Relaxed surfaces of Ti2InN (P63/mmc)

Miller indices refer to the conventional cell with roughly a = 3.1 Å, c = 14.0 Å. A slab's termination, or an adsorbate's site, needn't be the most stable one. Unless it was free, the lattice is the bulk crystal's, which may come from another functional.

A (10-10) slab (8 In, 8 N and 16 Ti atoms), relaxed in RPBE:
32
Lattice="3.1163 0 0 0 14.1655 0 0 0 26.3948" pbc="T T F"
In 1.558 3.541 7.27
Ti 0 1.183 8.475
Ti 0 5.9 8.475
N 1.558 0.019 9.126
N 1.558 7.063 9.126
In 0 3.541 10.129
Ti 0 8.095 10.068
Ti 0 13.153 10.068
In 1.558 10.624 10.582
Ti 1.558 1.158 11.011
Ti 1.558 5.925 11.011
N 0 0.02 11.876
N 0 7.063 11.876
Ti 1.558 8.189 12.737
Ti 1.558 13.059 12.737
In 1.558 3.541 12.937
In 0 10.624 13.458
Ti 0 1.106 13.658
Ti 0 5.977 13.658
N 1.558 7.102 14.519
N 1.558 14.146 14.519
Ti 0 8.241 15.384
Ti 0 13.007 15.384
In 0 3.541 15.812
Ti 1.558 1.012 16.327
Ti 1.558 6.07 16.327
In 1.558 10.624 16.265
N 0 7.102 17.269
N 0 14.146 17.269
Ti 1.558 8.266 17.92
Ti 1.558 12.983 17.92
In 0 10.624 19.125

A (10-10) slab with H added as an adsorbate (1 H, 16 In, 16 N and 32 Ti atoms), relaxed in RPBE with the first 32 atoms held:
65
Lattice="6.2326 0 0 0 14.1655 0 0 0 26.3948" pbc="T T F"
In 1.558 3.541 6.02
In 4.674 3.541 6.02
Ti 0 1.183 7.225
Ti 3.116 1.183 7.225
Ti 0 5.9 7.225
Ti 3.116 5.9 7.225
N 1.558 0.019 7.876
N 4.674 0.019 7.876
N 1.558 7.063 7.876
N 4.674 7.063 7.876
Ti 0 8.095 8.818
Ti 3.116 8.095 8.818
Ti 0 13.153 8.818
Ti 3.116 13.153 8.818
In 0 3.541 8.879
In 3.116 3.541 8.879
In 1.558 10.624 9.332
In 4.674 10.624 9.332
Ti 1.558 1.158 9.761
Ti 4.674 1.158 9.761
Ti 1.558 5.925 9.761
Ti 4.674 5.925 9.761
N 0 0.02 10.626
N 3.116 0.02 10.626
N 0 7.063 10.626
N 3.116 7.063 10.626
Ti 1.558 8.189 11.487
Ti 4.674 8.189 11.487
Ti 1.558 13.059 11.487
Ti 4.674 13.059 11.487
In 1.558 3.541 11.687
In 4.674 3.541 11.687
In 0 10.625 12.209
In 3.116 10.623 12.213
Ti 0 1.107 12.408
Ti 3.116 1.107 12.408
Ti 0 5.973 12.408
Ti 3.116 5.977 12.409
N 1.56 7.102 13.27
N 4.672 7.102 13.27
N 1.559 14.146 13.268
N 4.674 14.146 13.268
Ti 0 8.24 14.123
Ti 0 13.002 14.131
Ti 3.116 13 14.137
Ti 3.116 8.242 14.15
In 3.116 3.537 14.549
In 0 3.543 14.557
In 1.55 10.614 15.025
In 4.683 10.614 15.025
Ti 1.555 1.019 15.07
Ti 4.678 1.019 15.07
Ti 1.569 6.063 15.07
Ti 4.663 6.063 15.07
N 3.116 0.003 16.013
N 0 7.055 15.969
N 3.116 7.101 16.023
N 0 14.153 16.014
Ti 1.515 8.241 16.695
Ti 4.717 8.241 16.695
Ti 1.584 13.002 16.664
Ti 4.649 13.002 16.664
H 0 8.711 17.893
In 3.116 10.617 17.886
In 0 10.859 17.92

A (10-10) slab with H added as an adsorbate (1 H, 16 In, 16 N and 32 Ti atoms), relaxed in RPBE with the first 32 atoms held:
65
Lattice="6.2326 0 0 0 14.1655 0 0 0 26.3948" pbc="T T F"
In 1.558 3.541 6.02
In 4.674 3.541 6.02
Ti 0 1.183 7.225
Ti 3.116 1.183 7.225
Ti 0 5.9 7.225
Ti 3.116 5.9 7.225
N 1.558 0.019 7.876
N 4.674 0.019 7.876
N 1.558 7.063 7.876
N 4.674 7.063 7.876
Ti 0 8.095 8.818
Ti 3.116 8.095 8.818
Ti 0 13.153 8.818
Ti 3.116 13.153 8.818
In 0 3.541 8.879
In 3.116 3.541 8.879
In 1.558 10.624 9.332
In 4.674 10.624 9.332
Ti 1.558 1.158 9.761
Ti 4.674 1.158 9.761
Ti 1.558 5.925 9.761
Ti 4.674 5.925 9.761
N 0 0.02 10.626
N 3.116 0.02 10.626
N 0 7.063 10.626
N 3.116 7.063 10.626
Ti 1.558 8.189 11.487
Ti 4.674 8.189 11.487
Ti 1.558 13.059 11.487
Ti 4.674 13.059 11.487
In 1.558 3.541 11.687
In 4.674 3.541 11.687
In 0.003 10.624 12.213
In 3.114 10.624 12.213
Ti -0.001 1.106 12.41
Ti 3.117 1.106 12.41
Ti 0.001 5.981 12.41
Ti 3.115 5.981 12.41
N 1.558 7.122 13.274
N 4.674 7.111 13.27
N 1.558 14.146 13.269
N 4.674 14.143 13.269
Ti 3.121 8.235 14.141
Ti 6.228 8.235 14.141
Ti 0.002 13.005 14.142
Ti 3.114 13.005 14.142
In 0 3.549 14.555
In 3.116 3.549 14.555
In 4.674 10.623 15.032
Ti 1.558 1.025 15.072
Ti 4.674 1.027 15.068
Ti 1.558 6.075 15.066
Ti 4.674 6.07 15.075
In 1.558 10.583 15.055
N 0.002 0 16.013
N 3.115 0 16.013
N 0.002 7.118 16.009
N 3.114 7.118 16.009
Ti 4.674 8.258 16.693
Ti 1.558 13.004 16.666
Ti 4.674 13.013 16.666
Ti 1.558 8.161 16.87
In 3.131 10.65 17.86
In 6.218 10.65 17.86
H 1.558 7.618 18.549
